Relaxed point defects in InAs2O6 (P63)

Each is one defect in a periodic cell, named by the atoms that it adds and removes. Nearby atoms may have rearranged, and its site needn't be the most stable one. Unless it was free, the lattice is the bulk crystal's, which may come from another functional.

One O vacancy (As24In12O71), relaxed in HSE06:
107
Lattice="8.7649 0 -8.0094 -4.3825 7.5906 -8.0094 4.3825 7.5906 8.0094" pbc="T T T"
O 5.088 8.994 -14.405
O 3.052 7.345 -14.025
As 4.59 7.808 -13.181
As 7.528 2.73 -9.989
O 5.855 2.977 -9.969
As 2.604 5.141 -9.977
O 3.992 6.149 -10.026
As -1.394 7.284 -9.95
As 7.366 7.262 -9.98
O 5.803 7.975 -10.037
As 3.144 10.339 -9.978
O 7.626 11.146 -9.985
As 7 12.715 -10.018
O 3.288 8.629 -9.946
O -0.395 8.656 -9.924
As 4.391 7.568 -9.01
O 8.296 3.309 -8.641
O 1.77 5.499 -8.588
O -1.258 6.381 -8.569
O 7.445 6.375 -8.58
O 3.87 10.927 -8.61
O 6.181 13.114 -8.631
In -0.003 5.029 -7.578
In 8.73 5.064 -7.577
In 4.42 12.678 -7.59
O 4.877 4.287 -7.363
O 6.959 9.713 -7.392
O 1.044 8.784 -7.309
O 2.907 7.253 -6.096
O 1.134 3.996 -5.975
O 7.246 4.597 -5.974
As 5.573 4.83 -5.961
O -3.262 6.527 -6.037
O 5.397 6.54 -5.992
O 9.076 6.573 -5.967
O 4.75 9.036 -6.018
As 6.15 10.032 -5.983
O 5.509 11.597 -5.984
O 2.924 12.256 -5.988
O 4.842 14.158 -5.968
O 0.321 6.528 -5.949
As 1.319 7.887 -5.941
As 4.321 7.604 -5.035
O -1.733 9.756 -4.739
O 2.587 2.076 -4.571
O 4.851 4.291 -4.567
O 10.034 8.806 -4.589
O 6.979 9.675 -4.593
O 9.269 11.879 -4.58
O 5.658 1.218 -4.549
O 1.272 8.75 -4.529
O 0.574 11.877 -4.549
In -0.027 5.012 -4.359
In 8.794 4.976 -4.403
In 4.386 12.677 -4.367
In 4.365 2.524 -3.57
In -0.042 10.102 -3.6
In 8.758 10.12 -3.58
O -0.575 3.24 -3.412
O 8.183 3.244 -3.403
O 1.792 5.414 -3.4
O 10.578 5.416 -3.421
O -1.245 6.382 -3.364
O 3.795 10.922 -3.403
O 6.169 13.037 -3.372
O 3.146 14.052 -3.368
O 7.588 6.338 -3.347
O 5.835 7.93 -2.064
O 5.843 2.987 -1.955
As 2.58 5.167 -1.967
O 3.99 6.142 -2.008
As 7.414 7.248 -1.98
O -0.367 8.6 -1.973
O 3.353 8.641 -2.043
O 8.419 8.61 -1.977
O 12.063 8.609 -1.98
As 3.14 10.346 -1.995
O 1.462 10.543 -1.975
O 7.63 11.166 -1.963
O 1.424 0.403 -1.911
O 3.207 3.584 -1.909
As 4.406 7.598 -1.038
O 1.735 5.552 -0.599
O 7.506 6.408 -0.551
O 3.876 10.881 -0.609
In 4.374 2.6 -0.362
In -0.003 10.106 -0.363
In 8.755 10.114 -0.356
O 1.237 8.757 0.625
O 6.964 9.692 0.634
O 0.529 11.865 0.632
O 4.908 4.312 0.667
O 10.023 8.813 0.659
As 2.052 2.563 1.727
O 1.105 4.01 1.959
O 5.429 6.562 2.032
O 2.928 7.194 2.004
As 1.357 7.898 2.036
O 4.744 9.034 2.001
As 6.15 10.018 2.037
O 2.899 12.148 2.029
As 1.223 12.413 2.035
As 5.627 4.861 2.063
As 10.215 7.943 2.056
As 4.349 7.608 3.011
O 4.013 6.127 5.945
As 4.33 7.528 7.02
